Relaxed structures: amorphous SiO2/HfO2 with an oxide layer of 50% Ba and 50% Be

Each slab has the added oxide between SiO2 below and HfO2 above. Learned potentials melted, quenched and relaxed it. DFT then relaxed only its middle, for up to 12 steps.

A slab (Ba4Be4Hf24O104Si24), relaxed in r2SCAN:
160
Lattice="10.5 0 0 0 10.5 0 0 0 28" pbc="T T F"
O 5.556 5.339 5.035
O 2.915 6.08 5.062
O 3.831 10.454 5.075
O 4.749 7.971 5.156
O 6.627 9.704 5.179
O 1.243 9.675 5.309
Si 4.431 6.442 5.541
O 7.293 3.114 5.587
O 9.223 9.119 5.577
Si 5.069 9.499 5.614
O 1.045 4.351 5.696
O 0.517 7.113 5.694
Si 2.395 0.167 5.873
O 1.891 1.73 5.928
O 9.864 2.401 5.999
Si 6.113 4.17 6.034
Si 1.555 5.878 5.952
Si 0.204 8.68 6.086
Si 7.862 9.688 6.255
Si 0.844 2.901 6.432
O 4.822 3.277 6.506
Si 8.362 2.306 6.565
O 8.015 0.734 6.744
O 4.457 6.346 7.155
O 5.171 9.845 7.213
O 6.718 4.893 7.372
O 2.683 10.059 7.36
O 1.917 5.953 7.533
O 7.599 8.615 7.47
O 0.293 8.938 7.693
O 8.348 3.036 8.036
O 0.941 3.118 8.046
Si 4.509 2.993 8.086
Si 3.371 5.82 8.218
Si 4.021 10.445 8.195
O 3.85 1.557 8.285
Si 7.117 3.914 8.616
O 3.652 4.265 8.635
Be 7.605 8.328 8.922
O 5.874 2.928 8.986
Si 10.387 8.688 9.226
Si 0.583 3.361 9.627
O 3.537 6.642 9.589
O 8.964 8.143 9.603
O 4.205 9.934 9.692
O 6.369 8.314 9.819
O 0.145 10.176 9.838
O 7.499 4.554 10.022
O 10.138 4.643 10.01
O 0.968 7.811 10.103
O 10.2 2.129 10.188
O 1.915 3.462 10.561
Si 5.272 9.1 10.59
Si 9.925 0.696 10.794
O 8.327 0.453 10.994
Si 8.829 4.693 11.001
Si 3.777 6.71 11.18
O 8.608 6.178 11.595
O 4.379 8.161 11.564
Si 1.242 7.829 11.675
O 5.949 10.186 11.655
O 2.429 1.258 11.809
Ba 6.288 2.681 11.785
O 4.717 5.619 11.841
O 2.296 6.612 11.941
Si 2.249 2.878 12.057
O 8.686 3.593 12.144
O 1.929 9.177 12.238
Si 7.504 10.182 12.176
O 0.029 0.47 12.32
O 7.98 8.669 12.526
O 3.744 3.276 12.586
Si 1.621 0.181 12.68
Si 8.823 7.301 12.693
O 10.447 7.596 12.662
O 1.183 3.328 13.162
O 7.465 0.582 13.497
Hf 4.3 4.848 13.659
O 6.202 4.496 13.958
O 1.893 0.434 14.25
O 8.491 6.692 14.17
Ba 9.565 1.973 14.253
Ba 0.66 5.527 14.369
O 3.2 6.28 14.701
Ba 5.866 9.417 14.957
Hf 7.263 5.51 15.299
O 8.649 3.993 15.485
O 3.929 4.067 15.547
O 5.764 6.912 15.535
Hf 2.268 0.069 16.19
O 0.681 9.489 16.348
Hf 4.11 6.069 16.438
O 3.637 9.178 16.358
O 5.284 1.462 16.833
O 5.773 4.832 16.908
O 0.367 5.217 16.928
O 10.193 2.104 16.999
O 2.487 1.989 17.212
Hf 4.286 3.086 17.275
O 8.226 5.769 17.305
Hf 9.359 3.909 17.356
O 5.966 9.295 17.535
O 8.95 8.582 17.652
O 3.067 4.928 17.839
Be 5.78 0.485 17.955
O 2.152 7.542 18.138
Be 8.789 7.033 18.184
Hf 0.478 8.905 18.233
O 2.121 10.248 18.334
Hf 3.918 8.914 18.374
Hf 0.918 1.728 18.516
Hf 1.381 5.647 18.556
O 7.251 0.716 18.66
Hf 6.646 5.271 18.676
O 7.807 3.516 18.759
Hf 7.446 9.153 18.812
O 4.788 7.137 18.881
O 0.227 3.682 19.032
O 10.241 7.004 19.013
O 4.695 0.131 19.117
O 10.209 0.166 19.076
O 5.123 3.688 19.071
O 7.528 7.128 19.156
Be 7.216 2.109 19.314
O 1.028 1.926 20.676
O 6.278 1.926 20.674
O 1.029 5.426 20.678
O 6.279 5.428 20.676
O 1.032 8.921 20.681
O 6.279 8.924 20.677
O 3.751 1.934 20.87
O 9 1.925 20.868
O 3.75 5.437 20.872
O 9.002 5.429 20.872
O 3.751 8.931 20.871
O 9.003 8.926 20.871
Hf 4.866 0.182 21.158
Hf 10.117 0.177 21.159
Hf 4.866 3.685 21.158
Hf 10.116 3.677 21.159
Hf 4.869 7.183 21.16
Hf 10.12 7.178 21.163
Hf 2.281 1.932 22.26
Hf 7.528 1.925 22.259
Hf 2.28 5.433 22.264
Hf 7.531 5.427 22.261
Hf 2.283 8.93 22.265
Hf 7.532 8.926 22.261
O 0.985 0.182 22.634
O 6.234 0.18 22.633
O 0.985 3.683 22.634
O 6.235 3.681 22.632
O 0.989 7.177 22.639
O 6.239 7.178 22.634
O 3.427 0.184 22.683
O 8.676 0.176 22.683
O 3.427 3.684 22.684
O 8.676 3.675 22.682
O 3.433 7.185 22.691
O 8.681 7.178 22.689

A slab (Ba4Be4Hf24O104Si24), relaxed in r2SCAN:
160
Lattice="10.5 0 0 0 10.5 0 0 0 28" pbc="T T F"
O 7.792 6.409 5.015
O 9.318 0.576 5.129
O 5.131 6.697 5.123
O 4.4 3.028 5.205
O 6.5 4.325 5.168
O 0.735 9.336 5.153
O 9.634 3.344 5.299
O 1.735 3.892 5.39
O 2.828 7.731 5.412
O 7.236 1.981 5.454
O 10.344 5.91 5.506
Si 6.416 5.857 5.59
Si 8.843 1.992 5.789
Si 5.953 2.95 5.77
O 9.013 8.357 5.768
Si 0.259 4.372 5.909
Si 9.833 9.723 5.865
Si 9.035 6.769 5.971
Si 2.049 9.017 6.01
Si 3.193 3.701 6.118
O 2.794 10.474 6.117
Si 3.943 6.858 6.226
O 3.531 5.275 6.599
O 3.059 2.506 7.241
O 6.294 5.914 7.219
O 9.304 1.963 7.358
O 5.747 2.725 7.359
Si 2.815 0.906 7.47
O 0.318 4.396 7.537
O 8.743 6.346 7.543
O 4.352 7.884 7.462
O 1.593 8.544 7.493
O 9.842 10.011 7.465
Si 10.226 0.905 8.192
O 1.346 0.961 8.161
Si 7.461 5.685 8.321
O 3.918 0.04 8.355
O 7.516 4.09 8.638
Si 4.257 8.974 8.706
Si 6.289 3.036 8.867
Si 0.646 4.948 9.043
O 1.467 6.361 8.963
Si 1.593 7.972 8.995
O 5.66 9.05 9.503
O 1.577 3.736 9.61
O 5.034 3.777 9.629
O 3.035 8.393 9.647
O 9.757 0.952 9.678
O 6.976 6.412 9.672
O 0.398 8.719 9.801
O 6.783 1.882 9.876
O 9.925 5.289 10.09
O 8.226 9.062 10.32
O 2.75 1.335 10.745
Si 2.069 2.773 10.808
Si 6.653 9.149 10.772
Si 9.72 8.826 10.899
Si 9.9 1.346 11.192
Si 4.771 3.865 11.223
Si 6.674 6.281 11.261
O 0.604 2.371 11.54
O 6.487 0.052 11.603
Si 6.966 1.69 11.59
O 8.575 2.093 11.613
O 3.185 3.739 11.594
O 5.373 5.346 11.687
Si 9.629 5.794 11.673
O 6.339 7.824 11.708
O 9.81 7.471 11.756
O 10.042 10.244 11.823
O 7.986 5.628 11.934
Be 2.739 0.441 12.004
O 5.618 2.682 11.978
O 10.474 5.052 12.747
O 3.898 10.245 12.726
O 1.619 0.413 13.161
O 7.149 1.562 13.394
Be 0.206 10.421 13.369
Hf 5.39 0.588 13.793
Ba 3.665 7.024 13.808
Be 2.85 0.015 14.126
Ba 0.794 3.079 14.155
O 9.709 0.174 14.432
O 6.374 9.595 14.501
O 2.743 4.752 14.586
O 3.689 1.283 14.767
O 5.962 6.785 15.025
O 2.763 9.215 14.959
Hf 8.112 1.007 15.243
Ba 6.708 4.348 15.247
O 5.999 1.584 15.679
O 8.989 2.667 15.805
Be 4.501 2.027 15.857
Hf 6.526 8.316 16.014
Hf 2.63 4.764 16.486
O 3.345 6.727 16.568
O 4.259 3.349 16.665
O 7.907 10.064 16.677
O 1.271 2.917 16.855
O 0.753 5.397 16.891
O 8.161 7.481 16.933
Hf 2.767 8.931 16.878
O 0.867 8.111 16.983
O 4.883 8.678 17.14
O 8.081 4.739 17.22
Hf 9.64 9.053 17.382
Hf 9.878 3.879 17.463
O 2.724 0.217 17.655
O 10.432 0.191 17.887
O 5.827 5.401 18.259
Hf 1.348 1.542 18.408
Hf 7.895 6.235 18.543
Hf 0.959 6.624 18.536
Hf 4.51 6.927 18.457
Hf 4.622 3.734 18.648
O 3.12 5.282 18.584
Ba 6.042 0.207 18.717
O 9.811 5.436 18.893
O 10.101 2.68 18.976
O 6.381 7.779 19.048
O 2.737 7.915 18.971
O 9.798 7.946 19.025
O 2.956 2.634 19.107
O 6.188 2.688 19.061
O 1.091 1.341 20.69
O 4.589 1.342 20.689
O 8.09 1.343 20.691
O 1.091 6.593 20.681
O 4.592 6.594 20.681
O 8.093 6.593 20.683
O 1.092 3.868 20.879
O 4.588 3.868 20.877
O 8.09 3.869 20.879
O 1.091 9.12 20.879
O 4.596 9.121 20.878
O 8.095 9.122 20.876
Hf 2.84 2.751 21.172
Hf 6.339 2.754 21.169
Hf 9.84 2.753 21.171
Hf 2.844 8.005 21.162
Hf 6.345 8.005 21.163
Hf 9.842 8.004 21.165
Hf 1.092 0.088 22.273
Hf 4.594 0.088 22.272
Hf 8.093 0.089 22.273
Hf 1.093 5.34 22.267
Hf 4.59 5.341 22.265
Hf 8.091 5.341 22.267
O 2.839 1.381 22.647
O 6.337 1.385 22.645
O 9.843 1.383 22.645
O 2.84 6.633 22.634
O 6.342 6.636 22.637
O 9.844 6.634 22.639
O 2.842 4.191 22.696
O 6.339 4.195 22.691
O 9.84 4.193 22.694
O 2.844 9.439 22.692
O 6.346 9.442 22.694
O 9.84 9.44 22.697

A slab (Ba4Be4Hf24O104Si24), relaxed in r2SCAN:
160
Lattice="10.5 0 0 0 10.5 0 0 0 29" pbc="T T F"
O 3.676 7.601 5.394
O 3.082 10.198 5.528
O 5.307 5.463 5.609
O 2.122 2.226 5.691
O 2.661 4.949 5.685
O 0.123 4.007 5.886
O 5.762 9.239 5.901
Si 3.829 6.07 5.991
O 0.396 0.261 6.119
O 7.866 4.524 6.143
O 7.292 7.121 6.135
Si 4.127 9.036 6.073
O 8.884 2.026 6.244
Si 1.704 3.715 6.247
O 8.358 9.813 6.198
Si 1.979 0.696 6.267
Si 6.698 5.622 6.49
Si 9.169 3.607 6.568
Si 7.172 8.71 6.567
Si 9.377 0.523 6.696
O 3.804 6.419 7.574
O 4.008 9.13 7.69
O 2.336 0.606 7.861
O 1.901 3.538 7.85
O 6.119 5.39 8.042
O 9.402 3.874 8.153
O 7.287 8.563 8.201
O 9.405 0.626 8.323
O 8.967 6.445 8.437
Si 3.455 10.267 8.685
Si 4.685 5.792 8.765
Si 9.754 5.168 9.058
O 0.86 5.498 9.111
Si 8.414 7.812 9.111
O 4.608 0.813 9.208
Si 2.039 4.311 9.226
O 9.663 8.793 9.34
O 3.582 4.751 9.398
Si 9.689 10.366 9.707
O 2.878 9.578 10.014
O 5.095 6.641 10.069
O 0.639 0.172 10.232
O 1.689 3.407 10.534
O 7.838 7.425 10.522
O 9.248 5.134 10.62
Si 4.954 1.239 10.737
O 6.505 1.613 10.81
O 8.696 0.299 10.893
O 4.073 2.519 11.179
Si 1.812 10.067 11.159
Si 8.43 6.277 11.542
Si 5.518 6.59 11.648
Si 2.532 2.547 11.676
O 4.679 0.054 11.837
Si 7.635 1.053 11.825
O 2.148 0.999 11.934
O 6.931 5.799 12.011
O 5.738 8.149 12.047
O 1.605 8.871 12.18
Ba 1.271 6.033 12.306
O 9.438 6.991 12.538
O 4.495 5.818 12.614
O 8.142 2.281 12.71
Si 5.61 9.572 12.745
O 7.009 10.427 12.851
O 2.307 3.401 13.023
O 8.846 4.651 13.668
Si 7.78 3.507 13.766
O 6.197 3.875 13.833
Be 5.472 5.287 13.795
O 5.033 9.385 14.241
Ba 2.234 9.251 14.606
O 1.367 5.266 14.922
O 5.681 6.437 14.891
Hf 2.066 3.296 14.986
Ba 8.505 6.797 14.957
O 1.949 1.311 15.092
O 7.952 2.71 15.248
Be 5.528 8.205 15.281
Ba 5.607 1.513 15.415
O 3.833 3.508 15.774
O 0.044 2.978 15.948
O 6.869 8.538 16.077
Be 4.903 6.404 16.22
O 4.277 7.888 16.325
O 0.257 9.838 16.283
Si 1.025 5.855 16.394
O 1.162 7.458 16.352
Si 8.995 2.799 16.477
Hf 0.763 1.163 16.744
O 9.995 5.558 16.88
O 9.064 1.307 17.133
O 5.052 5.45 17.427
O 2.095 5.155 17.464
O 2.383 2.304 17.592
O 8.417 3.778 17.645
O 2.261 10.202 17.703
O 5.51 10.34 17.688
O 5.775 2.783 17.931
Hf 3.885 3.632 17.869
Hf 0.58 8.71 17.981
Hf 7.14 8.723 18.004
Hf 3.911 8.932 18.06
O 9.06 9.276 18.135
O 7.63 6.779 18.439
Be 7.23 3.251 18.627
Hf 9.191 5.44 18.797
O 2.465 7.773 18.794
O 0.362 1.602 18.851
O 5.399 7.875 18.941
O 0.06 6.975 18.967
Hf 9.121 0.575 19.209
Hf 5.774 5.959 19.216
Hf 2.28 1.028 19.345
Hf 5.682 1.071 19.32
Hf 1.853 5.959 19.349
O 7.561 1.926 19.403
O 3.927 2.198 19.537
O 3.819 4.951 19.628
O 0.335 4.606 19.743
O 7.264 4.568 19.669
O 7.213 9.973 19.728
O 0.451 9.835 19.765
O 3.876 10.113 19.774
O 2.094 0.64 21.388
O 5.594 0.643 21.382
O 9.085 0.642 21.384
O 2.096 5.892 21.392
O 5.598 5.895 21.394
O 9.087 5.893 21.396
O 2.098 3.363 21.581
O 5.595 3.366 21.586
O 9.093 3.366 21.584
O 2.097 8.613 21.584
O 5.6 8.612 21.587
O 9.096 8.613 21.584
Hf 0.346 4.48 21.873
Hf 3.847 4.479 21.875
Hf 7.344 4.483 21.878
Hf 0.346 9.728 21.869
Hf 3.849 9.727 21.867
Hf 7.346 9.729 21.868
Hf 2.096 1.89 22.971
Hf 5.595 1.889 22.971
Hf 9.092 1.892 22.97
Hf 2.097 7.143 22.976
Hf 5.598 7.142 22.98
Hf 9.095 7.143 22.98
O 0.339 0.595 23.34
O 3.848 0.593 23.341
O 7.341 0.596 23.342
O 0.347 5.846 23.347
O 3.847 5.845 23.349
O 0.347 3.036 23.393
O 3.844 3.035 23.4
O 7.344 3.038 23.4
O 7.343 5.846 23.358
O 0.347 8.289 23.398
O 3.847 8.287 23.398
O 7.349 8.291 23.402

A slab (Ba4Be4Hf24O104Si24), relaxed in r2SCAN:
160
Lattice="10.5 0 0 0 10.5 0 0 0 28" pbc="T T F"
O 2.317 4.683 5.029
O 4.77 3.497 5.222
O 10.159 4.002 5.191
O 4.715 6.122 5.3
O 7.372 3.883 5.581
Si 3.841 4.795 5.621
O 1.594 2.268 5.803
Si 1.159 3.825 5.817
O 6.919 7.622 5.833
O 6.469 1.469 6.054
Si 6.066 3.047 6.105
Si 8.874 3.632 6.143
O 2.811 0.039 6.175
O 8.157 9.908 6.176
Si 5.41 7.195 6.309
O 8.982 2.022 6.436
O 4.389 8.449 6.377
O 9.612 7.793 6.59
Si 7.846 0.887 6.732
Si 8.081 8.376 6.717
Si 2.26 1.358 6.951
Si 3.17 9.232 7.068
O 3.602 4.779 7.22
O 1.856 8.238 7.235
O 1.033 4.197 7.404
O 8.996 4.578 7.465
O 5.712 3.369 7.677
Si 0.318 7.854 7.71
O 3.384 2.216 7.764
O 5.585 6.609 7.824
O 1.217 0.791 8.054
Si 4.162 3.597 8.163
O 7.768 0.681 8.317
Si 10.361 4.846 8.318
O 7.567 8.204 8.276
O 3.718 9.927 8.445
O 0.245 6.421 8.484
O 10.392 9.069 8.687
Si 6.711 7 8.969
Si 0.679 10.361 9.236
O 7.491 5.726 9.442
Si 7.244 1.516 9.622
O 7.657 3.014 9.68
O 3.908 3.986 9.659
O 5.611 1.406 9.837
O 10.335 4.38 9.879
Si 3.402 9.309 9.929
Be 7.66 4.432 10.198
O 1.865 9.771 10.231
O 10.341 0.748 10.279
O 3.554 7.738 10.256
O 6.081 7.763 10.311
O 7.822 0.636 10.916
Si 4.699 1.172 11.128
O 4.253 10.104 11.082
Si 4.821 7.195 11.207
Si 9.861 4.99 11.331
O 5.061 5.623 11.444
O 10.106 6.622 11.37
Si 9.316 0.36 11.477
O 3.383 2.019 11.46
Hf 3.802 4.103 11.598
O 8.335 4.565 11.62
O 9.382 9.21 11.669
O 2.537 5.227 12.443
Si 9.687 7.78 12.413
O 5.669 1.353 12.462
O 0.147 4.374 12.615
O 4.72 7.876 12.657
Ba 6.649 9.417 12.729
O 9.746 1.056 12.839
Ba 1.706 0.106 12.875
O 8.236 7.338 13.082
Be 1.294 5.127 13.261
O 4.682 3.536 13.424
O 0.316 8.052 13.55
Si 5.207 2.091 13.87
Ba 8.656 3.584 14.076
O 4.016 1.036 14.399
Ba 4.26 6.011 14.418
O 1.306 5.704 14.701
Si 8.026 7.053 14.729
Be 0.291 7.037 14.796
O 6.436 2.084 14.916
O 9.413 6.31 15.042
O 6.834 6.003 15.106
O 7.509 8.595 15.095
Si 4.038 0.498 15.973
O 5.022 9.745 16.147
O 2.455 0.21 16.291
O 0.693 7.632 16.33
O 2.451 3.657 16.522
O 5.286 4.218 16.57
O 0.004 3.58 16.699
Hf 1.331 5.408 16.674
O 3.091 6.464 16.689
O 0.049 0.342 16.93
O 4.506 1.732 16.866
O 7.841 3.848 16.92
Hf 6.784 8.996 16.918
O 7.542 0.433 17.029
O 8.041 7.254 17.048
Hf 6.5 2.277 17.079
Hf 6.638 5.602 17.214
Hf 1.248 2.042 17.276
Hf 1.321 9.198 17.283
O 5.559 7.444 17.476
Hf 3.813 3.691 18.011
O 10.427 5.643 18.215
Hf 9.107 0.367 18.433
Hf 9.289 3.801 18.378
Hf 3.849 6.995 18.431
Hf 9.319 7.287 18.512
O 10.386 2.069 18.749
O 2.676 8.687 18.666
O 10.378 9.022 18.651
O 2.534 2.239 18.783
O 5.491 2.765 18.775
O 7.834 9.09 18.846
O 7.935 2.113 18.878
O 2.63 5.344 18.875
O 5.236 5.309 18.861
O 7.949 5.497 18.942
Be 5.592 4.002 19.61
O 3.89 0.29 20.56
O 9.141 0.283 20.568
O 3.888 3.791 20.564
O 9.139 3.789 20.568
O 3.883 7.299 20.562
O 9.136 7.288 20.567
O 1.364 0.291 20.755
O 6.615 0.289 20.761
O 1.363 3.792 20.756
O 6.615 3.79 20.762
O 1.359 7.292 20.756
O 6.61 7.29 20.759
Hf 2.48 2.041 21.046
Hf 2.477 5.543 21.047
Hf 2.479 9.041 21.044
Hf 7.73 2.039 21.054
Hf 7.727 5.542 21.052
Hf 7.729 9.04 21.052
Hf 5.143 0.288 22.146
Hf 10.398 0.287 22.148
Hf 5.143 3.789 22.149
Hf 10.395 3.789 22.149
Hf 5.14 7.291 22.147
Hf 10.393 7.29 22.148
O 3.852 2.042 22.517
O 9.104 2.042 22.523
O 3.848 5.545 22.518
O 9.101 5.542 22.522
O 3.85 9.046 22.518
O 9.101 9.039 22.525
O 1.044 2.038 22.569
O 6.292 2.039 22.574
O 1.042 5.54 22.571
O 6.288 5.54 22.575
O 1.044 9.04 22.571
O 6.291 9.038 22.574

A slab (Ba4Be4Hf24O104Si24), relaxed in r2SCAN:
160
Lattice="10.5 0 0 0 10.5 0 0 0 29" pbc="T T F"
O 1.498 8.148 5.393
O 4.139 8.991 5.523
O 9.318 9.075 5.495
O 3.448 6.298 5.813
O 6.758 9.815 5.763
Si 2.994 7.885 5.996
Si 0.307 8.926 6.184
O 0.81 10.486 6.287
Si 5.265 9.789 6.449
Si 8.231 9.89 6.421
O 5.073 0.924 6.623
O 8.931 0.849 6.813
O 4.364 3.748 6.854
O 0.397 2.699 7.065
Si 3.603 5.219 7.074
Si 0.012 1.104 7.176
Si 4.455 2.186 7.46
O 2.082 4.79 7.504
O 2.825 8.132 7.604
O 10.45 8.149 7.603
O 2.952 1.601 7.659
O 5.263 8.869 7.826
O 8.076 9.159 7.854
Si 1.056 3.74 8.174
O 4.382 6.175 8.182
O 8.307 6.559 8.274
Si 9.045 8.014 8.432
Si 4.171 7.804 8.462
O 0.596 0.721 8.674
O 5.297 2.321 8.859
Si 2.056 1.378 8.992
O 6.665 4.502 8.975
O 10.365 4.466 8.981
O 1.793 2.926 9.403
Si 7.488 5.801 9.495
Si 5.916 3.423 9.919
O 3.977 8.216 9.952
O 9.373 8.308 9.988
O 2.793 0.493 10.12
O 6.379 6.584 10.407
Si 10.123 4.829 10.531
O 8.627 5.413 10.588
O 0.844 5.826 10.847
O 6.963 2.601 10.861
O 5.041 4.384 10.935
Si 3.547 8.068 11.459
Si 9.222 8.556 11.571
Si 3.12 0.437 11.699
Si 5.582 5.805 11.655
O 1.968 7.921 11.664
O 10.155 3.769 11.76
O 4.067 1.677 12.051
O 4.314 6.809 12.087
O 7.738 8.516 12.101
O 3.873 9.533 12.122
O 10.032 9.884 12.068
Si 0.977 6.748 12.163
Si 7.1 1.965 12.338
O 6.83 0.422 12.437
O 9.983 7.345 12.409
O 1.779 0.579 12.58
Be 6.771 9.46 12.825
O 8.553 2.245 13.047
O 6.371 5.6 13.003
Si 0.597 10.2 13.239
Si 9.689 3.376 13.251
O 6.045 2.68 13.398
O 1.482 5.938 13.445
Si 4.442 2.289 13.506
O 3.632 3.666 13.78
O 1.208 8.892 14.028
O 0.547 2.971 14.085
O 6.248 9.002 14.182
O 9.04 4.519 14.269
Ba 7.997 7.105 14.374
O 10.422 0.475 14.519
Hf 2.023 4.459 14.643
O 4.306 1.258 14.721
Ba 3.956 8.682 14.951
Ba 7.174 0.629 15.369
Ba 5.677 4.582 15.442
O 9.15 8.961 15.804
Si 9.277 4.299 15.936
Hf 0.612 9.318 15.922
Hf 0.527 1.841 15.988
O 2.083 0.227 16.08
O 2.892 5.374 16.13
O 9.148 2.686 16.157
O 2.281 2.845 16.192
O 0.351 4.692 16.174
O 8.22 5.175 16.734
Hf 3.779 1.308 16.817
O 4.92 10.17 16.836
O 5.253 2.659 17.108
O 10.375 0.299 17.269
O 7.266 7.712 17.433
O 0.507 8.126 17.499
O 5.725 5.664 17.553
Hf 1.906 4.431 17.712
O 4.005 7.747 17.835
Hf 8.874 8.806 17.819
O 7.476 10.32 17.841
Hf 5.67 8.748 18.157
O 0.615 2.83 18.3
Be 5.087 3.348 18.647
O 3.587 4.061 18.648
O 2.888 1.179 18.735
Hf 7.438 5.835 18.818
O 1.941 6.067 18.941
Hf 4.357 6.09 18.941
Be 9.663 3.136 18.98
Hf 0.62 0.659 19.135
O 9.209 7.135 19.088
Hf 7.169 1.091 19.334
O 9.109 1.747 19.323
Hf 0.668 7.568 19.422
O 5.386 1.995 19.497
O 9.001 4.413 19.491
O 5.904 4.492 19.604
O 5.926 7.207 19.59
O 1.75 9.413 19.608
O 9.608 9.664 19.582
O 5.754 10.001 19.697
Be 4.082 1.153 19.755
O 0.479 0.537 21.238
O 3.964 0.529 21.232
O 7.484 0.531 21.237
O 0.48 5.786 21.233
O 3.98 5.782 21.236
O 7.462 5.785 21.238
O 0.474 3.263 21.435
O 3.973 3.253 21.419
O 7.468 3.259 21.425
O 0.479 8.509 21.425
O 3.977 8.505 21.427
O 7.48 8.509 21.435
Hf 2.227 4.376 21.716
Hf 5.719 4.378 21.72
Hf 9.221 4.374 21.718
Hf 2.228 9.627 21.718
Hf 5.727 9.62 21.717
Hf 9.23 9.628 21.724
Hf 0.475 1.79 22.822
Hf 3.971 1.789 22.814
Hf 7.471 1.792 22.816
Hf 0.479 7.042 22.816
Hf 3.976 7.038 22.82
Hf 7.475 7.038 22.822
O 2.223 0.498 23.194
O 5.721 0.498 23.18
O 9.229 0.5 23.195
O 2.228 2.941 23.244
O 5.718 2.939 23.244
O 9.217 2.939 23.244
O 2.228 5.749 23.188
O 5.721 5.746 23.198
O 9.224 5.749 23.184
O 2.226 8.191 23.246
O 5.725 8.188 23.247
O 9.231 8.188 23.247

A slab (Ba4Be4Hf24O104Si24), relaxed in r2SCAN:
160
Lattice="10.5 0 0 0 10.5 0 0 0 29" pbc="T T F"
O 9.98 6.447 5.332
O 8.835 9.25 5.353
O 1.002 4.284 5.678
O 8.344 1.584 5.759
Si 9.176 7.733 5.97
O 4.013 0.08 6.133
O 3.7 4.014 6.095
O 8.813 4.104 6.073
O 5.351 8.254 6.126
O 2.123 1.965 6.199
Si 10.143 5.045 6.172
O 7.734 7.048 6.162
Si 8.335 0.041 6.282
O 6.27 3.27 6.344
Si 2.203 3.553 6.504
Si 7.845 2.907 6.595
O 1.362 9.98 6.557
O 6.756 10.362 6.621
O 5.545 5.747 6.714
Si 5.262 9.753 6.75
Si 2.582 0.539 6.786
Si 6.294 7.138 6.843
Si 5.084 4.227 6.912
O 10.095 8.07 7.267
O 9.394 0.018 7.537
Si 0.196 9.522 7.622
O 10.331 5.324 7.775
O 1.98 3.914 8.092
O 7.871 2.614 8.21
O 4.989 9.603 8.337
O 2.798 0.661 8.385
O 6.611 7.559 8.391
O 4.756 4.007 8.481
Si 0.583 4.335 8.821
O 10.26 2.956 8.994
O 0.914 9.46 9.071
Si 5.881 8.682 9.357
Si 8.821 2.48 9.479
Si 2.046 10.44 9.683
O 8.976 0.961 9.972
Si 5.009 4.244 10.049
O 0.956 5.08 10.189
O 7.025 9.524 10.155
O 6.063 5.434 10.375
O 4.979 8.01 10.535
O 3.089 9.599 10.51
O 3.549 4.512 10.646
O 1.051 0.697 10.777
O 5.54 2.877 10.799
O 8.444 3.358 10.793
O 2.558 7 10.848
Si 2.301 5.4 11.087
Si 9.973 0.512 11.157
Si 3.542 8.252 11.346
O 9.373 9.501 11.524
O 7.482 7.463 11.623
Si 7.711 9.096 11.58
Si 6.346 6.262 11.777
Si 5.68 2.456 12.338
Si 8.688 2.857 12.329
O 9.71 1.573 12.377
O 1.874 5.119 12.589
O 4.983 6.446 12.617
O 7.238 2.081 12.722
Ba 0.563 7.565 12.739
O 6.985 5.196 12.85
O 3.245 8.533 12.875
O 7.15 9.83 12.875
O 4.78 1.262 12.978
O 9.109 4.01 13.324
O 5.041 3.556 13.409
Be 8.38 5.408 13.472
Be 1.8 3.967 13.635
Be 5.273 5.214 13.648
Be 7.333 0.587 13.732
O 2.548 2.623 13.691
Si 4.029 2.284 14.1
O 8.793 6.644 14.228
O 1.012 4.316 14.852
Ba 4.918 8.159 14.996
O 7.585 0.919 15.131
O 4.865 5.5 15.065
O 0.811 7.127 15.11
O 4.341 1.838 15.597
Si 1.027 5.611 15.738
Ba 8.28 3.559 15.985
Hf 9.405 7.49 15.983
O 9.484 9.457 16.028
O 2.412 5.855 16.547
Ba 1.517 0.417 16.561
O 10.201 5.522 16.685
Hf 8.091 0.218 16.98
Hf 4.433 5.25 16.979
O 9.821 1.741 17.09
O 8.082 6.738 17.258
O 5.338 6.957 17.294
O 5.926 4.026 17.477
O 6.883 9.229 17.479
O 3.269 3.43 17.622
O 2.822 8.584 17.644
O 6.829 1.7 17.721
Hf 4.858 2.065 17.683
O 10.481 7.687 17.959
O 3.885 0.516 18.331
Hf 1.945 6.886 18.335
O 8.92 3.94 18.446
Hf 9.277 5.916 18.698
Hf 6.527 7.687 18.702
O 9.048 0.133 18.897
O 3.54 5.758 18.906
Hf 9.87 2.098 19.048
O 1.212 10.43 19.043
O 0.937 5.285 19.15
Hf 6.84 3.744 19.37
Hf 2.64 4.024 19.441
O 7.241 5.674 19.369
Hf 3.171 9.511 19.388
Hf 10.192 9.13 19.455
O 4.88 2.92 19.706
O 1.214 2.619 19.809
O 8.541 7.794 19.78
O 4.841 8.264 19.772
O 8.154 2.357 20.032
O 1.527 8.035 19.965
O 3.067 3.937 21.537
O 6.572 3.942 21.539
O 10.068 3.939 21.533
O 3.082 9.191 21.544
O 6.578 9.193 21.549
O 10.073 9.188 21.546
O 3.073 1.415 21.734
O 6.574 1.418 21.74
O 10.073 1.414 21.728
O 3.073 6.668 21.732
O 6.573 6.668 21.739
O 10.073 6.667 21.732
Hf 1.322 2.533 22.018
Hf 4.822 2.533 22.025
Hf 8.325 2.533 22.021
Hf 1.324 7.783 22.026
Hf 4.825 7.785 22.031
Hf 8.325 7.787 22.032
Hf 3.07 5.197 23.118
Hf 6.572 5.198 23.123
Hf 10.071 5.197 23.116
Hf 3.075 10.449 23.126
Hf 6.575 10.451 23.13
Hf 10.075 10.451 23.124
O 1.321 1.101 23.549
O 1.32 3.908 23.487
O 4.82 3.908 23.492
O 8.322 3.909 23.49
O 1.322 6.347 23.547
O 1.327 9.159 23.495
O 4.825 9.161 23.5
O 8.325 9.16 23.503
O 4.821 1.101 23.554
O 8.328 1.102 23.551
O 4.819 6.347 23.554
O 8.324 6.348 23.552
